Relaxed structures from a DFT study of one Ti atom on free-standing graphene with a divacancy whose 4 rim atoms are replaced by N and O in turn

They can include metastable forms and reference structures, such as a clean host or a free molecule. Learned potentials proposed many of the starting structures, and made any amorphous part.

A slab (C66N2O2Ti), relaxed in r2SCAN+rVV10:
71
Lattice="14.7285 0 0 -7.3642 12.7552 0 0 0 14" pbc="T T F"
C 6.763 1.769 6.545
C 5.53 2.482 6.529
C 3.077 3.923 6.5
C 5.531 3.897 6.498
C 7.993 3.882 6.545
C 1.857 4.637 6.51
C 4.308 4.612 6.475
C 6.762 4.594 6.511
C 1.838 6.045 6.485
C 4.295 6.021 6.46
C 6.752 6.004 6.512
C 3.066 6.735 6.46
C 5.523 6.711 6.482
C 0.61 6.752 6.515
C 3.053 8.144 6.473
C 5.505 8.118 6.505
C 0.599 8.162 6.512
C 4.285 8.833 6.495
C -0.632 8.873 6.545
C 1.83 8.859 6.497
C 1.831 10.274 6.527
C 0.598 10.987 6.545
C 9.224 0.346 6.576
C 4.267 0.369 6.604
C 6.745 0.354 6.557
C 4.297 1.793 6.562
C 9.24 1.758 6.586
C 10.485 2.45 6.622
C 3.082 2.517 6.556
C 8 2.469 6.555
C -1.817 3.899 6.647
C 0.632 3.943 6.593
C 10.46 3.873 6.596
C -0.599 4.64 6.614
C 9.221 4.589 6.565
C 11.67 4.601 6.599
C -3.068 6.025 6.579
C -0.616 6.041 6.564
C 9.212 6.004 6.568
C 7.978 6.715 6.56
C 10.429 6.731 6.578
C -1.851 6.752 6.57
C 7.96 8.115 6.609
C -4.309 8.154 6.598
C -1.86 8.167 6.566
C 6.729 8.813 6.587
C -3.099 8.883 6.596
C 9.179 8.856 6.644
C 4.28 10.238 6.551
C -3.124 10.306 6.622
C -0.638 10.287 6.555
C -1.878 10.998 6.586
C 3.064 10.963 6.558
C -1.862 12.41 6.578
C 0.617 12.401 6.556
C 3.095 12.387 6.602
C 11.71 0.286 6.699
C 11.742 1.727 6.694
C 1.857 1.812 6.661
C 12.917 2.511 6.724
C 0.672 2.561 6.669
C -5.556 10.244 6.721
C 6.689 10.194 6.663
C 5.504 10.943 6.656
C -4.381 11.029 6.693
C -4.349 12.47 6.701
N 1.849 0.445 6.815
N 5.512 12.31 6.812
O -0.548 1.869 6.909
O 7.91 10.886 6.904
Ti 14.727 -0.001 7.54
